Relaxed structures from a DFT study of SiH2(NEt2)2 adsorbed on TiN(111), with a full layer of NH in the places of the next N

They can include metastable forms and reference structures, such as a clean host or a free molecule. Learned potentials proposed many of the starting structures, and made any amorphous part.

A slab (C8H41N78O19SiTi76), relaxed in vdW-DF2 with the first 76 atoms held:
223
Lattice="13.3432 0 0 -6.6716 11.5556 0 0 0 34.8432" pbc="T T F"
O 1.756 0.203 5.124
O 7.023 0.811 5.124
O 12.289 1.419 5.124
O 4.214 2.027 5.124
O 9.48 2.636 5.124
O 1.405 3.243 5.124
O 6.671 3.852 5.124
O -1.405 4.46 5.124
O 3.862 5.069 5.124
O 9.13 5.676 5.124
O 1.054 6.285 5.124
O 6.321 6.893 5.124
O -1.756 7.5 5.124
O 3.511 8.109 5.124
O -4.564 8.717 5.124
O 0.702 9.326 5.124
O 5.97 9.933 5.124
O -2.107 10.542 5.124
O 3.16 11.15 5.124
Ti 3.511 0.406 6.098
Ti 8.778 1.014 6.098
Ti 0.702 1.622 6.098
Ti 5.97 2.23 6.098
Ti 11.236 2.838 6.098
Ti 3.16 3.446 6.098
Ti 8.427 4.055 6.098
Ti 0.351 4.663 6.098
Ti 5.618 5.271 6.098
Ti -2.457 5.879 6.098
Ti 2.809 6.487 6.098
Ti 8.076 7.096 6.098
Ti 0 7.703 6.098
Ti 5.267 8.312 6.098
Ti -2.809 8.92 6.098
Ti 2.458 9.529 6.098
Ti -5.618 10.136 6.098
Ti -0.352 10.745 6.098
Ti 4.916 11.353 6.098
N 0 0 7.348
N 5.268 0.609 7.348
N 10.534 1.216 7.348
N 2.458 1.824 7.348
N 7.725 2.433 7.348
N -0.352 3.041 7.348
N 4.916 3.649 7.348
N 10.183 4.257 7.348
N 2.107 4.866 7.348
N 7.373 5.473 7.348
N -0.702 6.082 7.348
N 4.564 6.69 7.348
N -3.511 7.299 7.348
N 1.756 7.906 7.348
N 7.023 8.515 7.348
N -1.054 9.123 7.348
N 4.214 9.73 7.348
N -3.862 10.339 7.348
N 1.405 10.947 7.348
Ti 1.756 0.203 8.597
Ti 7.023 0.811 8.597
Ti 12.289 1.419 8.597
Ti 4.214 2.027 8.597
Ti 9.48 2.636 8.597
Ti 1.405 3.243 8.597
Ti 6.671 3.852 8.597
Ti -1.405 4.46 8.597
Ti 3.862 5.069 8.597
Ti 9.13 5.676 8.597
Ti 1.054 6.285 8.597
Ti 6.321 6.893 8.597
Ti -1.756 7.5 8.597
Ti 3.511 8.109 8.597
Ti -4.564 8.717 8.597
Ti 0.702 9.326 8.597
Ti 5.97 9.933 8.597
Ti -2.107 10.542 8.597
Ti 3.16 11.15 8.597
N 3.512 0.405 9.847
N 8.779 1.014 9.847
N 0.703 1.622 9.847
N 5.97 2.23 9.847
N 11.237 2.838 9.847
N 3.16 3.446 9.847
N 8.427 4.054 9.847
N 0.352 4.662 9.847
N 5.618 5.271 9.847
N -2.458 5.879 9.846
N 2.809 6.487 9.847
N 8.076 7.096 9.847
N 0 7.704 9.847
N 5.267 8.312 9.847
N -2.809 8.921 9.847
N 2.459 9.529 9.847
N -5.618 10.136 9.847
N -0.351 10.745 9.847
N 4.916 11.353 9.847
Ti 0.001 -0.001 11.1
Ti 5.268 0.61 11.101
Ti 10.535 1.215 11.101
Ti 2.46 1.824 11.099
Ti 7.726 2.432 11.101
Ti -0.351 3.041 11.103
Ti 4.918 3.649 11.101
Ti 10.183 4.255 11.1
Ti 2.108 4.866 11.102
Ti 7.374 5.473 11.099
Ti -0.7 6.081 11.1
Ti 4.567 6.69 11.1
Ti -3.512 7.3 11.098
Ti 1.76 7.907 11.099
Ti 7.023 8.515 11.101
Ti -1.053 9.125 11.098
Ti 4.215 9.732 11.101
Ti -3.863 10.34 11.104
Ti 1.406 10.947 11.101
N 1.756 0.202 12.346
N 7.023 0.811 12.346
N 12.289 1.417 12.345
N 4.214 2.027 12.346
N 9.481 2.634 12.346
N 1.405 3.244 12.346
N 6.671 3.852 12.346
N -1.403 4.458 12.346
N 3.863 5.068 12.346
N 9.128 5.675 12.341
N 1.055 6.283 12.345
N 6.32 6.892 12.345
N -1.757 7.503 12.34
N 3.512 8.109 12.346
N -4.564 8.717 12.347
N 0.704 9.327 12.343
N 5.97 9.934 12.346
N -2.106 10.541 12.347
N 3.161 11.15 12.347
Ti 3.514 0.405 13.615
Ti 8.78 1.016 13.616
Ti 0.708 1.617 13.607
Ti 5.97 2.232 13.614
Ti 11.237 2.839 13.617
Ti 3.161 3.444 13.613
Ti 8.424 4.055 13.613
Ti 0.351 4.662 13.624
Ti 5.616 5.272 13.616
Ti -2.457 5.876 13.602
Ti 2.808 6.488 13.615
Ti 8.075 7.096 13.611
Ti 0.004 7.706 13.602
Ti 5.265 8.312 13.612
Ti -2.808 8.918 13.62
Ti 2.459 9.531 13.615
Ti -5.618 10.134 13.617
Ti -0.351 10.747 13.613
Ti 4.918 11.354 13.616
N 0.002 0 14.696
N 5.268 0.607 14.696
N 10.536 1.218 14.698
N 2.459 1.823 14.696
N 7.726 2.433 14.695
N -0.348 3.037 14.693
N 4.915 3.649 14.696
N 10.181 4.259 14.689
N 2.107 4.865 14.694
N 7.375 5.474 14.695
N -0.705 6.087 14.682
N 4.564 6.689 14.696
N -3.508 7.292 14.686
N 1.754 7.907 14.693
N 7.022 8.513 14.693
N -1.05 9.121 14.689
N 4.214 9.73 14.695
N -3.861 10.336 14.697
N 1.405 10.947 14.696
H 0.004 0.001 15.716
H 5.273 0.616 15.716
H 10.538 1.213 15.718
H 2.463 1.821 15.716
H 7.726 2.433 15.715
H -0.33 2.982 15.709
H 4.916 3.646 15.715
H 10.168 4.262 15.708
H 2.13 4.856 15.712
H 7.372 5.477 15.714
H -0.726 6.138 15.698
H 4.566 6.692 15.716
H -3.515 7.249 15.702
H 1.756 7.911 15.713
H 7.006 8.506 15.712
H -1.024 9.118 15.707
H 4.216 9.729 15.715
H -3.864 10.353 15.716
H 1.407 10.948 15.715
H -1.022 4.509 17.023
H -2.632 8.415 17.205
H 0.717 6.142 17.323
H 8.433 7.903 17.419
H 1.322 3.756 17.835
H 8.72 6.206 17.832
H -2.162 10.791 17.751
H -2.475 4.988 17.869
H 11.148 2.535 18.005
C -1.463 4.587 18.021
H -1.14 8.577 18.104
H 2.663 4.851 18.18
C 8.375 7.168 18.226
C -2.229 8.666 18.195
C 0.712 5.796 18.369
C 1.647 4.574 18.484
H 7.323 7.067 18.506
C -2.579 10.133 18.52
H -3.659 10.297 18.542
C -1.581 3.179 18.645
H -0.601 2.712 18.762
N -0.675 5.555 18.823
H 1.123 6.611 18.972
N -2.677 7.683 19.208
H 1.68 4.205 19.512
C -4.133 7.597 19.453
H -2.169 10.425 19.489
H 11.292 3.23 19.629
H -4.514 8.559 19.82
Si -1.507 6.614 19.928
H 9.056 6.878 20.259
H -0.412 7.378 20.573
H -2.298 5.83 20.906
